Relaxed surfaces of Tl2TiO3 (Pnma)

Miller indices refer to the conventional cell with roughly a = 13.0 Å, b = 3.1 Å, c = 10.4 Å. A slab's termination, or an adsorbate's site, needn't be the most stable one. Unless it was free, the lattice is the bulk crystal's, which may come from another functional.

A (110) slab (48 O, 16 Ti and 32 Tl atoms), relaxed in r2SCAN with the first 36 atoms held:
96
Lattice="10.1606 0 0 0 12.9913 0 0 0 26.2833" pbc="T T F"
O 1.065 5.445 10.96
Ti 4.695 0.061 11.23
Tl 7.27 6.578 11.235
Tl 3.651 6.992 11.335
O 9.557 7.367 11.426
O 3.249 1.117 11.486
O 6.912 8.981 11.818
O 0.604 2.731 11.878
Tl 6.51 3.106 11.969
Tl 2.891 3.52 12.069
Ti 5.465 10.037 12.075
O 9.096 4.653 12.345
O 4.016 11.579 12.449
Ti 0.385 6.195 12.719
Tl 7.971 12.712 12.724
Tl 1.43 0.135 12.825
O 5.684 0.51 12.916
O 1.831 7.251 12.976
O 8.329 2.123 13.308
O 4.476 8.865 13.367
Tl 8.731 9.24 13.458
Ti 9.776 3.18 13.564
Tl 2.19 9.654 13.559
O 6.145 10.787 13.834
O 1.065 4.722 13.939
Tl 7.27 5.855 14.214
Ti 4.695 12.329 14.209
Tl 3.651 6.269 14.314
O 9.557 6.644 14.405
O 3.249 0.394 14.465
O 6.912 8.257 14.797
O 0.604 2.008 14.857
Tl 6.51 2.383 14.948
Tl 2.891 2.796 15.048
Ti 5.465 9.314 15.054
O 9.096 3.93 15.324
Tl 3.36 11.715 6.278
Tl 7.379 11.552 6.712
O 8.745 4.163 6.859
O 5.489 12.909 7.112
Tl 7.348 7.748 7.62
Tl 3.013 7.663 7.652
O 0.916 6.123 7.904
Ti 9.982 4.682 7.989
O 3.555 10.181 8.04
O 3.4 1.91 8.13
Tl 6.917 4.127 8.305
O 6.451 10.006 8.361
Ti 4.736 0.799 8.487
Tl 3.028 4.298 8.815
O 9.219 8.178 8.885
O 0.701 3.398 9.039
Ti 4.937 10.542 9.224
Tl 8.159 0.831 9.319
Tl 1.529 0.957 9.408
O 9.047 5.361 9.431
O 3.985 12.379 9.431
Ti 0.225 7.038 9.697
O 1.827 7.933 9.751
O 5.766 1.233 9.982
Tl 8.404 10.183 10.125
Tl 1.866 10.271 10.082
O 8.341 2.912 10.251
O 4.386 9.386 10.542
Ti 9.85 3.899 10.732
O 5.96 11.423 10.769
O 4.201 10.943 15.514
Ti 0.311 5.476 15.552
O 5.774 12.98 15.741
O 1.82 6.463 16.033
Tl 8.294 12.095 16.202
Tl 1.757 12.183 16.158
O 4.395 8.142 16.301
O 8.334 1.442 16.532
Ti 9.936 2.337 16.587
O 1.114 4.014 16.852
Tl 8.632 8.418 16.876
O 6.176 9.987 16.852
Tl 2.002 8.544 16.965
Ti 5.224 11.824 17.059
O 9.46 5.976 17.245
O 0.942 1.196 17.398
Tl 7.132 5.077 17.468
Ti 5.425 8.576 17.796
O 3.71 12.36 17.923
Tl 3.243 5.248 17.978
O 6.761 7.464 18.153
O 6.605 12.185 18.243
Ti 0.178 4.692 18.294
O 9.245 3.252 18.379
Tl 7.148 1.712 18.631
Tl 2.813 1.627 18.663
O 4.672 9.457 19.171
O 1.416 5.211 19.424
Tl 2.781 10.814 19.571
Tl 6.8 10.651 20.006

A (110) slab (48 O, 16 Ti and 32 Tl atoms), relaxed in r2SCAN with the first 36 atoms held:
96
Lattice="10.1606 0 0 0 12.9913 0 0 0 26.72" pbc="T T F"
O 8.329 2.123 11.292
O 4.476 8.865 11.352
Tl 8.731 9.24 11.443
Ti 9.776 3.18 11.548
Tl 2.19 9.654 11.543
O 6.145 10.787 11.818
O 1.065 4.722 11.923
Tl 7.27 5.855 12.198
Ti 4.695 12.329 12.193
Tl 3.651 6.269 12.298
O 3.249 0.394 12.449
O 9.557 6.644 12.39
O 0.604 2.008 12.841
O 6.912 8.257 12.781
Tl 6.51 2.383 12.932
Tl 2.891 2.796 13.033
Ti 5.465 9.314 13.038
O 9.096 3.93 13.308
O 4.016 10.856 13.412
Ti 0.385 5.472 13.682
Tl 7.971 11.989 13.687
Tl 1.43 12.403 13.788
O 1.831 6.528 13.939
O 5.684 12.778 13.879
O 8.329 1.4 14.271
O 4.476 8.142 14.33
Tl 8.731 8.517 14.422
Ti 9.776 2.456 14.527
Tl 2.19 8.93 14.522
O 6.145 10.064 14.797
O 1.065 3.998 14.902
Tl 7.27 5.132 15.177
Ti 4.695 11.606 15.172
Tl 3.651 5.545 15.277
O 9.557 5.92 15.368
O 3.249 12.662 15.428
Tl 7.553 1.4 6.561
O 9.6 5.388 7.34
O 1.758 7.73 7.383
Tl 2.275 10.061 7.533
Tl 1.462 1.15 7.646
Tl 7.68 10.56 7.834
O 8.541 2.895 8.084
Ti 0.503 6.667 8.079
O 6.227 1.192 8.458
Ti 9.72 4.031 8.74
O 5.772 11.522 8.745
Tl 7.256 6.901 8.837
O 4.035 9.328 8.801
O 3.381 0.891 8.914
Tl 3.728 7.033 8.898
O 1.254 5.376 9.152
Ti 5.021 0.126 9.331
O 9.689 7.359 9.486
Tl 6.558 3.297 9.591
O 6.864 9.156 9.568
O 0.61 2.787 9.794
Tl 2.946 3.596 9.92
Ti 5.246 10.039 10.016
Tl 8.121 0.061 10.202
O 9.031 4.677 10.315
O 3.981 11.61 10.544
Tl 1.792 12.872 10.575
Ti 0.473 6.247 10.88
O 5.713 0.547 11.038
O 1.9 7.286 10.989
O 0.632 1.247 15.682
O 6.98 7.5 15.731
Ti 5.553 8.538 15.84
Tl 6.872 1.913 16.145
O 9.061 3.175 16.176
O 3.951 10.109 16.405
Tl 3.041 1.733 16.518
Ti 0.165 4.746 16.704
Tl 8.027 11.19 16.8
O 5.69 11.999 16.926
Tl 1.477 11.489 17.129
O 1.783 5.629 17.152
O 4.609 7.426 17.234
Ti 10.101 1.669 17.389
O 6.335 9.409 17.568
O 8.462 0.903 17.806
Tl 8.808 7.752 17.822
O 9.116 5.457 17.919
Tl 2.176 7.885 17.883
O 0.692 3.263 17.975
Ti 4.639 10.755 17.98
O 1.146 0.602 18.262
Ti 5.584 8.118 18.641
O 3.461 11.89 18.636
Tl 2.6 4.225 18.886
Tl 6.542 0.644 19.074
Tl 7.356 4.725 19.187
O 6.838 7.055 19.337
O 4.52 9.397 19.38
Tl 2.473 0.394 20.159

A (011) slab (48 O, 16 Ti and 32 Tl atoms), relaxed in r2SCAN with the first 38 atoms held:
96
Lattice="10.613 0 0 0 12.6245 0 0 0 26.3337" pbc="T T F"
O 9.931 8.765 11.121
O 4.625 10.172 11.121
Tl 4.968 7.7 11.225
Tl 10.274 11.237 11.225
Tl 5.639 1.388 11.427
Tl 0.333 4.924 11.427
O 0.676 2.452 11.531
O 5.982 3.86 11.531
Ti 2.06 1.365 11.948
Ti 7.367 4.947 11.948
O 7.157 8.512 11.885
O 1.851 10.425 11.885
O 8.755 6.534 12.367
O 3.448 12.403 12.367
Tl 9.104 1.813 12.473
Tl 3.798 4.499 12.473
Tl 0.618 8.126 13.114
Tl 5.924 10.811 13.114
O 0.967 0.222 13.22
O 6.274 6.091 13.22
Ti 7.661 7.678 13.638
Ti 2.355 11.259 13.638
O 2.565 2.199 13.702
O 7.871 4.113 13.702
O 9.046 8.765 14.056
O 3.739 10.172 14.056
Tl 4.082 7.7 14.159
Tl 9.389 11.237 14.159
Tl 4.754 1.388 14.362
Tl 10.06 4.924 14.362
O 10.403 2.452 14.465
O 5.097 3.86 14.465
O 6.272 8.512 14.82
O 0.965 10.425 14.82
Ti 1.175 1.365 14.883
Ti 6.481 4.947 14.883
O 7.869 6.534 15.302
O 2.563 12.403 15.302
O 3.202 0.2 7.463
Tl 6.718 1.714 7.538
Tl 1.412 4.599 7.538
O 8.509 6.112 7.463
Tl 5.881 7.976 7.623
Tl 0.575 10.961 7.623
O 0.151 8.544 7.669
O 5.457 10.393 7.669
Ti 9.307 7.566 8.151
Ti 4 11.371 8.151
O 1.949 2.524 8.505
O 7.255 3.789 8.505
O 4.829 2.229 8.821
O 10.135 4.084 8.821
Ti 3.209 1.414 9.046
Ti 8.515 4.898 9.046
O 7.98 8.516 9.041
O 2.673 10.421 9.041
Tl 10.367 1.764 9.226
Tl 5.06 4.548 9.226
O 9.778 6.644 9.647
Tl 1.585 8.007 9.573
Tl 6.891 10.93 9.573
O 4.471 12.293 9.647
O 1.974 0.253 10.326
O 7.28 6.059 10.326
Ti 8.504 7.705 10.822
Ti 3.198 11.232 10.822
O 3.452 2.278 11.117
O 8.759 4.034 11.117
Tl 8.13 1.883 15.37
Tl 2.824 4.43 15.37
O 0.152 0.279 16.278
O 5.458 6.033 16.278
Tl 10.163 8.072 16.269
Tl 4.857 10.865 16.269
Ti 6.637 7.73 16.41
Ti 1.33 11.207 16.41
O 1.753 2.342 16.667
O 7.06 3.97 16.667
O 8.005 8.537 17.348
O 2.698 10.4 17.348
O 5.297 8.457 17.495
O 10.603 10.48 17.495
Tl 3.782 1.192 17.748
Ti 0.515 1.426 17.694
Ti 5.822 4.886 17.694
Tl 9.089 5.12 17.748
Tl 3.044 8.013 17.696
Tl 8.35 10.924 17.696
O 9.706 2.382 18.269
O 4.4 3.93 18.269
Tl 7.524 1.871 18.695
Tl 2.218 4.441 18.695
O 1.5 0.447 18.803
O 6.806 5.866 18.803
Tl 6.708 8.184 19.544
Tl 1.401 10.753 19.544

A (101) slab (24 O, 8 Ti and 16 Tl atoms), relaxed in r2SCAN with the first 22 atoms held:
48
Lattice="3.0654 0 0 0 16.2054 0 0 0 30.5776" pbc="T T F"
Ti 2.299 8.251 11.887
O 2.299 10.396 12.022
O 0.766 15.566 12.239
O 0.766 1.948 12.299
Ti 2.299 0.631 12.487
Tl 2.299 4.347 12.713
Tl 2.299 13.258 13.038
O 0.766 8.221 13.181
O 2.299 0.691 14.295
Tl 0.766 10.287 14.453
Tl 0.766 2.329 15.312
Tl 2.299 6.948 15.265
Tl 2.299 15.195 16.124
O 0.766 8.586 16.282
O 2.299 1.056 17.397
Tl 0.766 12.225 17.539
Tl 0.766 4.93 17.865
Ti 0.766 8.646 18.091
O 2.299 7.329 18.278
O 2.299 9.916 18.338
O 0.766 15.087 18.556
Ti 0.766 1.026 18.69
Tl 2.299 0.815 7.448
O 0.766 2.303 8.413
Tl 2.299 8.869 8.455
O 2.299 10.929 9.538
Tl 0.766 5.722 9.55
Tl 0.766 14.725 9.912
Ti 0.766 2.298 10.193
O 2.299 0.98 10.348
O 2.299 3.585 10.46
O 0.766 8.732 10.58
Ti 0.766 10.921 10.76
O 0.766 12.674 11.227
O 2.299 6.526 11.4
O 0.766 2.751 19.177
O 2.299 12.809 19.351
Ti 2.299 14.561 19.818
O 2.299 0.546 19.997
O 0.766 5.692 20.118
O 0.766 8.298 20.229
Ti 2.299 6.979 20.384
Tl 2.299 10.757 20.665
Tl 2.299 3.555 21.027
O 0.766 14.553 21.039
Tl 0.766 0.408 22.122
O 2.299 6.974 22.165
Tl 0.766 8.462 23.129

A (001) slab (24 O, 8 Ti and 16 Tl atoms), relaxed in r2SCAN with the first 34 atoms held:
48
Lattice="3.0654 0 0 0 12.6245 0 0 0 37.2425" pbc="T T F"
O 0.766 10.425 11.605
O 2.299 0.222 12.065
Tl 2.299 8.126 12.43
O 0.766 2.452 12.832
Tl 0.766 4.924 13.19
Tl 0.766 11.237 13.891
O 0.766 8.765 14.25
Tl 2.299 1.813 14.652
O 2.299 6.534 15.017
O 0.766 4.113 15.477
Ti 0.766 7.678 15.696
Ti 2.299 4.947 16.466
O 2.299 8.512 16.685
O 0.766 6.091 17.146
Tl 0.766 10.811 17.511
O 2.299 3.86 17.912
Tl 2.299 1.388 18.271
Tl 2.299 7.7 18.972
O 2.299 10.172 19.33
Tl 0.766 4.499 19.732
O 0.766 12.403 20.097
O 2.299 2.199 20.557
Ti 2.299 11.259 20.776
Ti 0.766 1.365 21.546
O 0.766 10.425 21.765
O 2.299 0.222 22.226
Tl 2.299 8.126 22.591
O 0.766 2.452 22.993
Tl 0.766 4.924 23.351
Tl 0.766 11.237 24.052
O 0.766 8.765 24.411
Tl 2.299 1.813 24.812
O 2.299 6.534 25.177
O 0.766 4.113 25.638
Tl 2.299 1.029 8.267
Tl 0.766 8.479 8.962
O 2.299 10.207 9.234
O 0.766 12.44 9.926
O 2.299 2.152 10.394
Ti 2.299 11.298 10.666
Ti 0.766 1.436 11.35
Ti 0.766 7.749 25.892
Ti 2.299 4.986 26.576
O 2.299 8.464 26.849
O 0.766 6.128 27.317
O 2.299 3.895 28.009
Tl 0.766 2.167 28.281
Tl 2.299 7.341 28.976
